Relaxed structures: I4/mmm Y2BiO2(101) on C2/c BiVO4(010)

3 cells of Y2BiO2(101) on 3 of BiVO4(010), with [1-1-1] along [100]; the film is strained by +1.4% and −4.0% in the plane and +1.5% along its normal. The learned potential PET-MAD placed the film on the substrate, for up to three pairs of terminations. DFT then relaxed up to 6 Å on each side of the interface, with the rest of the substrate held and the rest of the film rigid, and the same atoms of each slab alone.

The interface (36 Bi, 120 O, 24 V and 24 Y atoms), relaxed in r2SCAN+rVV10:
204
Lattice="-5.1087 5.1177 0 -10.2224 -5.1177 0 0 0 50.4" pbc="T T F"
O -8.206 -3.973 6.687
O -9.705 -1.139 6.692
O -4.595 -1.139 6.692
O -8.204 1.145 6.687
O -3.094 1.145 6.687
O -4.593 3.979 6.692
V -14.056 0.001 7.629
V -8.945 0.001 7.629
V -3.835 0.001 7.629
Bi -11.492 -2.555 7.663
Bi -6.381 -2.555 7.663
Bi -6.38 2.562 7.663
O -10.257 -4.286 8.535
O -12.727 -0.827 8.516
O -7.616 -0.827 8.516
O -2.506 -0.827 8.516
O -10.256 0.831 8.535
O -5.145 0.831 8.535
O -7.637 -3.316 9.475
O -10.243 -1.796 9.468
O -5.132 -1.796 9.468
O -7.636 1.801 9.475
O -2.525 1.801 9.475
O -5.131 3.321 9.468
V -8.943 -2.56 10.37
Bi -11.496 -0.001 10.372
Bi -6.386 -0.001 10.372
Bi -1.275 -0.001 10.372
V -8.942 2.557 10.37
V -3.831 2.557 10.37
O -9.629 -3.791 11.316
O -13.373 -1.323 11.31
O -8.263 -1.323 11.31
O -3.153 -1.323 11.31
O -9.627 1.327 11.316
O -4.517 1.327 11.316
O -10.786 -1.288 12.418
O -5.676 -1.288 12.418
O -12.211 1.288 12.418
O -7.1 1.288 12.418
O -1.99 1.288 12.418
O -5.674 3.829 12.418
V -11.499 -2.559 13.34
V -6.389 -2.559 13.34
Bi -14.054 0 13.335
Bi -8.943 0 13.335
Bi -3.833 0 13.335
V -6.387 2.559 13.34
O -10.222 -3.282 14.256
O -12.776 -1.835 14.256
O -7.666 -1.835 14.256
O -10.22 1.835 14.256
O -5.11 1.835 14.256
O -7.664 3.282 14.256
O -10.221 -0.724 15.295
O -5.111 -0.724 15.295
O -12.775 0.723 15.295
O -7.665 0.723 15.295
O -2.555 0.723 15.295
O -5.109 4.394 15.295
Bi -8.944 -2.559 16.216
V -11.498 0 16.211
V -6.388 0 16.211
V -1.278 0 16.211
Bi -8.942 2.559 16.216
Bi -3.832 2.559 16.216
O -10.787 -3.847 17.132
O -12.211 -1.271 17.132
O -7.101 -1.271 17.132
O -10.785 1.271 17.132
O -5.675 1.271 17.132
O -7.099 3.847 17.132
O -8.232 -3.847 18.2
O -9.656 -1.271 18.2
O -4.546 -1.271 18.2
O -8.23 1.271 18.2
O -3.12 1.271 18.2
O -4.544 3.847 18.2
Bi -11.499 -2.559 19.117
Bi -6.389 -2.559 19.117
V -14.054 0 19.122
V -8.943 0 19.122
V -3.833 0 19.122
Bi -6.387 2.559 19.117
O -10.222 -4.394 20.038
O -12.777 -0.724 20.038
O -7.666 -0.724 20.038
O -2.556 -0.724 20.038
O -10.22 0.723 20.038
O -5.11 0.723 20.038
O -7.667 -3.282 21.077
O -10.221 -1.835 21.077
O -5.111 -1.835 21.077
O -7.665 1.835 21.077
O -2.555 1.835 21.077
O -5.109 3.282 21.077
V -8.944 -2.559 21.993
Bi -11.498 0 21.998
Bi -6.388 0 21.998
Bi -1.278 0 21.998
V -8.942 2.559 21.993
V -3.832 2.559 21.993
O -9.657 -3.83 22.915
O -13.341 -1.288 22.915
O -8.231 -1.288 22.915
O -3.121 -1.288 22.915
O -9.655 1.288 22.915
O -4.545 1.288 22.915
O -10.811 -1.283 23.986
O -5.668 -1.276 24.038
O -12.222 1.31 23.989
O -7.08 1.284 24.007
O -5.68 3.884 24
O -1.986 1.333 24.065
Bi -14.053 0 24.767
Bi -8.954 -0.017 24.809
Bi -3.845 -0.009 24.838
V -6.366 -2.58 24.937
V -6.415 2.596 24.896
V -11.456 -2.542 24.984
O -10.09 -3.374 25.715
O -10.152 1.793 25.769
O -7.726 3.334 25.773
O -12.843 -1.851 25.91
O -7.69 -1.835 25.89
O -5.113 1.977 25.877
O -10.319 -1.053 26.604
O -5.17 -0.699 26.902
O -12.525 0.831 26.88
O -7.642 0.814 27.015
O -2.418 0.761 27.098
O -4.859 4.727 27.337
Bi -8.802 -2.714 27.542
Bi -3.811 2.614 27.595
V -11.367 -0.199 27.672
Bi -8.902 2.573 27.675
V -6.467 -0.129 27.886
V -1.263 -0.001 28.136
O -10.15 0.667 28.524
O -7.015 3.569 28.549
O -7.268 -1.426 28.679
O -12.239 -1.346 28.659
O -5.756 0.84 29.095
O -1.153 1.036 29.479
O -8.755 2.507 30.206
O -4.928 3.934 30.298
O -12.119 0.9 30.383
Y -6.486 2.445 30.501
Y -9.972 0.782 30.72
Y -13.104 -1 30.775
Y -0.744 0.433 31.696
Y -7.665 -2.879 31.942
Y -4.235 -1.186 31.889
O -7.175 3.865 32.083
O -13.974 0.423 32.217
O -10.599 2.193 32.233
Bi -10.588 -1.514 32.943
Bi -7.235 0.256 32.905
Bi -3.886 1.873 32.987
O -4.012 -1.63 34.044
O -0.637 0.101 34.02
O -7.425 -3.356 34.088
Y -6.943 3.426 34.328
Y -13.805 -0.031 34.387
Y -10.352 1.683 34.403
Y -11.565 -3.62 35.65
Y -8.158 -1.914 35.65
Y -4.75 -0.209 35.65
O -9.373 -3.719 35.953
O -5.965 -2.014 35.953
O -2.558 -0.308 35.953
Bi -11.217 -0.489 36.889
Bi -7.81 1.217 36.889
Bi -4.402 2.922 36.889
O -7.941 -2.374 37.822
O -4.533 -0.669 37.822
O -1.126 1.037 37.822
Y -9.154 -4.179 38.124
Y -5.747 -2.473 38.124
Y -2.339 -0.767 38.124
Y -12.066 -2.671 39.378
Y -8.659 -0.965 39.378
Y -5.251 0.741 39.378
O -9.879 -2.774 39.689
O -6.472 -1.068 39.689
O -3.064 0.638 39.689
Bi -11.703 0.395 40.713
Bi -8.295 2.101 40.713
Bi -4.888 3.807 40.713
O -11.845 -3.122 41.572
O -8.438 -1.416 41.572
O -5.031 0.29 41.572
Y -9.639 -3.255 41.856
Y -6.232 -1.549 41.856
Y -2.824 0.157 41.856
Y -12.403 -2.054 43.358
Y -8.996 -0.348 43.358
Y -5.588 1.358 43.358
O -10.263 -2.065 43.606
O -6.855 -0.359 43.606
O -3.448 1.346 43.606
Bi -12.063 1.083 43.747
Bi -8.655 2.789 43.747
Bi -5.248 4.495 43.747

The strained slab of I4/mmm Y2BiO2(101) alone (12 Bi, 24 O and 24 Y atoms), relaxed in r2SCAN+rVV10:
60
Lattice="-5.1087 5.1177 0 -10.2224 -5.1177 0 0 0 26.88" pbc="T T F"
O -12.015 0.8 6.716
O -8.608 2.506 6.717
O -5.2 4.212 6.716
Y -13.298 -0.905 7.171
Y -9.89 0.8 7.171
Y -6.483 2.506 7.171
Y -7.626 -2.927 8.402
Y -4.218 -1.221 8.402
Y -0.811 0.485 8.402
O -13.968 0.41 8.669
O -10.561 2.116 8.669
O -7.153 3.822 8.669
Bi -10.64 -1.537 9.25
Bi -7.232 0.168 9.248
Bi -3.825 1.874 9.248
O -7.407 -3.384 10.521
O -4 -1.678 10.521
O -0.592 0.028 10.521
Y -13.739 -0.076 10.903
Y -10.332 1.63 10.903
Y -6.924 3.336 10.903
Y -11.565 -3.626 12.084
Y -8.158 -1.92 12.084
Y -4.75 -0.214 12.084
O -9.373 -3.725 12.386
O -5.965 -2.019 12.386
O -2.558 -0.313 12.386
Bi -11.217 -0.495 13.322
Bi -7.81 1.211 13.322
Bi -4.402 2.917 13.322
O -7.941 -2.38 14.256
O -4.533 -0.674 14.256
O -1.126 1.032 14.256
Y -9.154 -4.184 14.557
Y -5.747 -2.478 14.557
Y -2.339 -0.773 14.557
Y -12.066 -2.676 15.811
Y -8.659 -0.97 15.811
Y -5.251 0.736 15.811
O -9.879 -2.78 16.123
O -6.472 -1.074 16.123
O -3.064 0.632 16.123
Bi -11.703 0.39 17.146
Bi -8.296 2.096 17.146
Bi -4.888 3.801 17.146
O -11.846 -3.127 18.005
O -8.438 -1.421 18.005
O -5.031 0.285 18.005
Y -9.639 -3.26 18.29
Y -6.232 -1.554 18.29
Y -2.824 0.152 18.29
Y -12.403 -2.059 19.792
Y -8.996 -0.353 19.792
Y -5.588 1.353 19.792
O -10.263 -2.071 20.04
O -6.855 -0.365 20.04
O -3.448 1.341 20.04
Bi -12.063 1.078 20.18
Bi -8.655 2.784 20.18
Bi -5.248 4.49 20.18

The interface (36 Bi, 120 O, 24 V and 24 Y atoms), relaxed in r2SCAN+rVV10:
204
Lattice="-5.1087 5.1177 0 -10.2224 -5.1177 0 0 0 50.4" pbc="T T F"
O -7.816 -3.293 6.538
O -7.814 1.825 6.538
O -2.704 1.825 6.538
O -10.099 -1.79 6.567
O -4.989 -1.79 6.567
O -4.987 3.327 6.567
V -8.948 -2.558 7.493
Bi -11.49 -0.02 7.524
Bi -6.379 -0.02 7.524
Bi -1.269 -0.02 7.524
V -8.946 2.559 7.493
V -3.836 2.559 7.493
O -9.771 -3.889 8.379
O -13.222 -1.245 8.39
O -8.112 -1.245 8.39
O -3.001 -1.245 8.39
O -9.769 1.229 8.379
O -4.659 1.229 8.379
O -10.741 -1.258 9.336
O -5.63 -1.258 9.336
O -12.256 1.259 9.335
O -7.146 1.259 9.335
O -2.035 1.259 9.335
O -5.629 3.86 9.336
V -11.503 -2.56 10.235
V -6.392 -2.56 10.235
Bi -14.051 0.001 10.239
Bi -8.941 0.001 10.239
Bi -3.83 0.001 10.239
V -6.391 2.558 10.235
O -10.265 -3.247 11.175
O -12.736 -1.872 11.18
O -7.625 -1.872 11.18
O -10.263 1.871 11.175
O -5.153 1.871 11.175
O -7.624 3.245 11.18
O -10.221 -0.724 12.267
O -5.111 -0.724 12.267
O -12.775 0.723 12.267
O -7.665 0.723 12.267
O -2.555 0.723 12.267
O -5.109 4.394 12.267
Bi -8.944 -2.559 13.188
V -11.498 0 13.183
V -6.388 0 13.183
V -1.278 0 13.183
Bi -8.942 2.559 13.188
Bi -3.832 2.559 13.188
O -10.787 -3.847 14.105
O -12.211 -1.271 14.105
O -7.101 -1.271 14.105
O -10.785 1.271 14.105
O -5.675 1.271 14.105
O -7.099 3.847 14.105
O -8.232 -3.847 15.173
O -9.656 -1.271 15.173
O -4.546 -1.271 15.173
O -8.23 1.271 15.173
O -3.12 1.271 15.173
O -4.544 3.847 15.173
Bi -11.499 -2.559 16.09
Bi -6.389 -2.559 16.09
V -14.054 0 16.095
V -8.943 0 16.095
V -3.833 0 16.095
Bi -6.387 2.559 16.09
O -10.222 -4.394 17.011
O -12.777 -0.724 17.011
O -7.666 -0.724 17.011
O -2.556 -0.724 17.011
O -10.22 0.723 17.011
O -5.11 0.723 17.011
O -7.667 -3.282 18.049
O -10.221 -1.835 18.049
O -5.111 -1.835 18.049
O -7.665 1.835 18.049
O -2.555 1.835 18.049
O -5.109 3.282 18.049
V -8.944 -2.559 18.965
Bi -11.498 0 18.97
Bi -6.388 0 18.97
Bi -1.278 0 18.97
V -8.942 2.559 18.965
V -3.832 2.559 18.965
O -9.657 -3.83 19.887
O -13.341 -1.288 19.887
O -8.231 -1.288 19.887
O -3.121 -1.288 19.887
O -9.655 1.288 19.887
O -4.545 1.288 19.887
O -10.786 -1.288 20.955
O -5.676 -1.288 20.955
O -12.211 1.288 20.955
O -7.1 1.288 20.955
O -1.99 1.288 20.955
O -5.674 3.829 20.955
V -11.499 -2.559 21.877
V -6.389 -2.559 21.877
Bi -14.054 0 21.872
Bi -8.943 0 21.872
Bi -3.833 0 21.872
V -6.387 2.559 21.877
O -10.222 -3.282 22.793
O -12.776 -1.835 22.793
O -7.666 -1.835 22.793
O -10.22 1.835 22.793
O -5.11 1.835 22.793
O -7.664 3.282 22.793
O -12.713 0.691 23.819
O -2.62 0.728 23.777
O -10.196 -0.722 23.881
O -7.704 0.769 23.895
O -5.082 4.376 23.869
O -5.297 -0.663 24.132
Bi -8.881 -2.614 24.721
V -1.37 -0.036 24.666
Bi -9.027 2.451 24.681
Bi -3.905 2.612 24.651
V -11.498 -0.069 24.792
V -6.515 0.132 25.015
O -7.257 3.82 25.553
O -10.967 -3.892 25.704
O -12.168 -1.391 25.671
O -10.747 1.161 25.772
O -5.564 1.448 25.769
O -7.264 -1.215 25.94
O -8.301 -4.102 26.445
O -7.902 1.129 26.525
O -9.616 -1.661 26.847
O -4.597 3.718 26.852
V -8.425 -0.428 27.41
Bi -6.606 2.697 27.425
Bi -11.377 -2.762 27.488
V -14.027 -0.043 27.59
O -4.644 -1.585 27.927
O -2.747 0.446 27.878
Bi -11.292 1.852 28
O -9.638 0.576 28.333
O -12.559 -0.512 28.407
O -9.988 -4.218 28.551
V -4.182 -0.046 28.578
O -5.341 1.257 28.555
O -7.619 -0.883 28.802
O -11.268 1.113 30.189
O -7.521 2.253 30.23
O -4.026 -0.065 30.3
Y -8.934 0.656 30.445
O -4.251 3.811 30.375
Y -12.381 -0.914 30.588
Y -5.367 1.986 30.776
Y -3.186 -1.443 31.847
Y -10.113 -4.943 31.889
Y -6.716 -2.952 32.011
O -9.624 1.973 32.15
O -13.057 0.338 32.174
O -6.154 3.498 32.256
Bi -9.829 -1.673 32.748
Bi -2.551 1.837 32.947
Bi -6.574 0 33.09
O -14.975 -0.162 34.078
O -11.581 1.569 34.102
O -8.194 3.33 34.084
Y -12.807 -0.234 34.392
Y -9.387 1.501 34.365
Y -6.015 3.162 34.44
Y -10.609 -3.824 35.679
Y -7.202 -2.119 35.679
Y -3.794 -0.413 35.679
O -8.417 -3.924 35.981
O -5.009 -2.218 35.981
O -1.602 -0.512 35.981
Bi -10.261 -0.693 36.917
Bi -6.854 1.012 36.917
Bi -3.446 2.718 36.917
O -10.392 -4.284 37.851
O -6.985 -2.579 37.851
O -3.577 -0.873 37.851
Y -13.307 0.735 38.152
Y -9.899 2.44 38.152
Y -6.492 4.146 38.152
Y -11.11 -2.875 39.406
Y -7.703 -1.169 39.406
Y -4.295 0.537 39.406
O -8.923 -2.978 39.718
O -5.516 -1.272 39.718
O -2.108 0.434 39.718
Bi -10.747 0.191 40.741
Bi -7.34 1.897 40.741
Bi -3.932 3.603 40.741
O -10.89 -3.326 41.6
O -7.482 -1.62 41.6
O -4.075 0.086 41.6
Y -8.683 -3.459 41.885
Y -5.276 -1.753 41.885
Y -1.868 -0.047 41.885
Y -11.447 -2.258 43.387
Y -8.04 -0.552 43.387
Y -4.632 1.154 43.387
O -9.307 -2.269 43.635
O -5.899 -0.564 43.635
O -2.492 1.142 43.635
Bi -11.107 0.879 43.775
Bi -7.699 2.585 43.775
Bi -4.292 4.291 43.775

The interface (36 Bi, 120 O, 24 V and 24 Y atoms), relaxed in r2SCAN+rVV10:
204
Lattice="-5.1087 5.1177 0 -10.2224 -5.1177 0 0 0 51.2" pbc="T T F"
O -8.206 -3.973 6.707
O -9.705 -1.139 6.712
O -4.595 -1.139 6.712
O -8.204 1.145 6.707
O -3.094 1.145 6.707
O -4.593 3.979 6.712
V -14.056 0.001 7.649
V -8.945 0.001 7.649
V -3.835 0.001 7.649
Bi -11.492 -2.555 7.683
Bi -6.381 -2.555 7.683
Bi -6.38 2.562 7.683
O -12.727 -0.827 8.535
O -7.616 -0.827 8.535
O -2.506 -0.827 8.535
O -10.257 -4.286 8.555
O -10.256 0.831 8.555
O -5.145 0.831 8.555
O -7.637 -3.316 9.494
O -10.243 -1.796 9.487
O -5.132 -1.796 9.487
O -7.636 1.801 9.494
O -2.525 1.801 9.494
O -5.131 3.321 9.487
V -8.943 -2.56 10.39
Bi -11.496 -0.001 10.392
Bi -6.386 -0.001 10.392
Bi -1.275 -0.001 10.392
V -8.942 2.557 10.39
V -3.831 2.557 10.39
O -9.629 -3.791 11.336
O -13.373 -1.323 11.33
O -8.263 -1.323 11.33
O -3.153 -1.323 11.33
O -9.627 1.327 11.336
O -4.517 1.327 11.336
O -10.786 -1.288 12.438
O -5.676 -1.288 12.438
O -12.211 1.288 12.438
O -7.1 1.288 12.438
O -1.99 1.288 12.438
O -5.674 3.829 12.438
V -11.499 -2.559 13.36
V -6.389 -2.559 13.36
Bi -14.054 0 13.354
Bi -8.943 0 13.354
Bi -3.833 0 13.354
V -6.387 2.559 13.36
O -10.222 -3.282 14.276
O -12.776 -1.835 14.276
O -7.666 -1.835 14.276
O -10.22 1.835 14.276
O -5.11 1.835 14.276
O -7.664 3.282 14.276
O -10.221 -0.724 15.314
O -5.111 -0.724 15.314
O -12.775 0.723 15.314
O -7.665 0.723 15.314
O -2.555 0.723 15.314
O -5.109 4.394 15.314
Bi -8.944 -2.559 16.235
V -11.498 0 16.23
V -6.388 0 16.23
V -1.278 0 16.23
Bi -8.942 2.559 16.235
Bi -3.832 2.559 16.235
O -10.787 -3.847 17.152
O -12.211 -1.271 17.152
O -7.101 -1.271 17.152
O -10.785 1.271 17.152
O -5.675 1.271 17.152
O -7.099 3.847 17.152
O -8.232 -3.847 18.22
O -9.656 -1.271 18.22
O -4.546 -1.271 18.22
O -8.23 1.271 18.22
O -3.12 1.271 18.22
O -4.544 3.847 18.22
Bi -11.499 -2.559 19.137
Bi -6.389 -2.559 19.137
V -14.054 0 19.142
V -8.943 0 19.142
V -3.833 0 19.142
Bi -6.387 2.559 19.137
O -10.222 -4.394 20.058
O -12.777 -0.724 20.058
O -7.666 -0.724 20.058
O -2.556 -0.724 20.058
O -10.22 0.723 20.058
O -5.11 0.723 20.058
O -7.667 -3.282 21.096
O -10.221 -1.835 21.096
O -5.111 -1.835 21.096
O -7.665 1.835 21.096
O -2.555 1.835 21.096
O -5.109 3.282 21.096
V -8.944 -2.559 22.012
Bi -11.498 0 22.017
Bi -6.388 0 22.017
Bi -1.278 0 22.017
V -8.942 2.559 22.012
V -3.832 2.559 22.012
O -9.657 -3.83 22.934
O -13.341 -1.288 22.934
O -8.231 -1.288 22.934
O -3.121 -1.288 22.934
O -9.655 1.288 22.934
O -4.545 1.288 22.934
O -10.811 -1.267 24.036
O -12.209 1.305 24.022
O -1.945 1.279 24.04
O -7.113 1.361 24.04
O -5.681 -1.242 24.06
O -5.673 3.846 24.06
Bi -3.911 -0.011 24.767
V -11.399 -2.6 24.93
Bi -14.019 -0.031 24.88
Bi -8.899 0.044 24.855
V -6.373 -2.581 24.967
V -6.365 2.587 24.997
O -10.017 -3.307 25.745
O -5.037 1.841 25.817
O -10.077 1.876 25.834
O -12.691 -1.962 25.946
O -7.66 -1.762 25.901
O -7.632 3.449 25.946
O -12.567 0.87 26.733
O -7.602 0.874 26.795
O -10.143 -0.814 26.963
O -4.979 -0.656 26.959
O -4.866 4.272 27.098
Bi -8.811 -2.517 27.598
Bi -8.84 2.671 27.561
Bi -3.593 2.435 27.697
V -11.485 -0.012 27.758
V -6.415 0.011 27.764
O -1.619 1.201 27.805
V -0.787 -0.166 28.344
O -7.237 -1.209 28.594
O -12.529 -1.095 28.645
O -10.791 1.128 28.808
O -5.806 1.153 28.831
O -7.035 3.759 28.916
O -9.932 -4.922 29.591
Y -6.359 2.425 30.632
Y -13.27 -0.743 30.823
O -4.176 2.542 30.817
Y -9.979 0.928 30.939
O -7.849 0.882 30.896
O -11.088 -0.884 31.01
Bi -4.337 -1.34 32.54
Bi -7.624 -2.994 32.554
Bi -0.97 0.338 32.629
O -6.086 1.882 32.813
O -12.933 -1.501 32.901
Y -7.362 0.129 32.923
Y -3.911 1.822 32.917
Y -10.744 -1.641 33.003
O -9.521 0.151 32.959
Y -13.514 -0.395 34.693
Y -10.106 1.309 34.705
Y -6.665 2.973 34.667
O -11.31 -0.55 34.917
O -7.872 1.144 34.888
O -4.469 2.832 34.883
Bi -1.24 0.988 35.904
Bi -8.043 -2.396 36.037
Bi -4.624 -0.683 36.023
O -13.24 -0.945 36.804
O -9.832 0.761 36.804
O -6.425 2.467 36.804
Y -11.046 -1.044 37.105
Y -7.638 0.662 37.105
Y -4.231 2.368 37.105
Y -13.977 0.427 38.393
Y -10.57 2.133 38.393
Y -7.162 3.839 38.393
O -11.785 0.328 38.696
O -8.377 2.034 38.696
O -4.97 3.74 38.696
Bi -11.928 -3.265 39.632
Bi -8.521 -1.559 39.632
Bi -5.113 0.147 39.632
O -13.746 -0.021 40.58
O -10.339 1.685 40.58
O -6.931 3.391 40.58
Y -11.529 -0.176 40.814
Y -8.122 1.53 40.814
Y -4.714 3.236 40.814
Y -9.296 -3.853 42.287
Y -5.889 -2.147 42.287
Y -2.481 -0.442 42.287
O -12.217 1.16 42.47
O -8.81 2.866 42.47
O -5.402 4.572 42.47
Bi -12.316 -2.507 43.223
Bi -8.908 -0.801 43.223
Bi -5.5 0.905 43.223
Y -11.881 0.491 44.43
Y -8.473 2.197 44.43
Y -5.066 3.903 44.43
O -14.021 0.515 44.467
O -10.613 2.221 44.467
O -7.206 3.927 44.467

The strained slab of I4/mmm Y2BiO2(101) alone (12 Bi, 24 O and 24 Y atoms), relaxed in r2SCAN+rVV10:
60
Lattice="-5.1087 5.1177 0 -10.2224 -5.1177 0 0 0 26.88" pbc="T T F"
Y -13.053 -1.251 6.719
O -10.914 -1.273 6.705
O -7.507 0.433 6.705
Y -9.646 0.455 6.719
O -4.099 2.138 6.705
Y -6.238 2.161 6.719
Bi -7.49 -3.353 7.794
Bi -4.082 -1.647 7.794
Bi -0.675 0.059 7.794
O -12.724 -1.908 8.701
O -9.316 -0.203 8.701
O -5.909 1.503 8.701
Y -10.54 -2.005 8.852
Y -7.133 -0.299 8.852
Y -3.725 1.407 8.852
Y -13.41 -0.554 10.336
Y -10.002 1.152 10.336
Y -6.595 2.858 10.336
O -11.205 -0.696 10.593
O -7.798 1.01 10.593
O -4.39 2.716 10.593
Bi -7.936 -2.534 11.618
Bi -4.529 -0.828 11.618
Bi -1.121 0.878 11.618
O -13.175 -1.048 12.484
O -9.767 0.658 12.484
O -6.36 2.364 12.484
Y -10.981 -1.146 12.786
Y -7.573 0.559 12.786
Y -4.166 2.265 12.786
Y -13.912 0.325 14.074
Y -10.505 2.031 14.074
Y -7.097 3.737 14.074
O -11.72 0.226 14.376
O -8.312 1.932 14.376
O -4.905 3.638 14.376
Bi -11.863 -3.368 15.312
Bi -8.456 -1.662 15.312
Bi -5.048 0.044 15.312
O -13.681 -0.123 16.26
O -10.274 1.583 16.26
O -6.866 3.289 16.26
Y -11.464 -0.278 16.494
Y -8.056 1.427 16.494
Y -4.649 3.133 16.494
Y -9.231 -3.956 17.968
Y -5.824 -2.25 17.968
Y -2.416 -0.544 17.968
O -12.152 1.058 18.15
O -8.744 2.764 18.15
O -5.337 4.47 18.15
Bi -12.25 -2.609 18.903
Bi -8.843 -0.903 18.903
Bi -5.435 0.802 18.903
O -13.955 0.412 20.147
Y -11.816 0.389 20.11
O -10.548 2.118 20.147
Y -8.408 2.094 20.11
O -7.141 3.824 20.147
Y -5 3.8 20.11
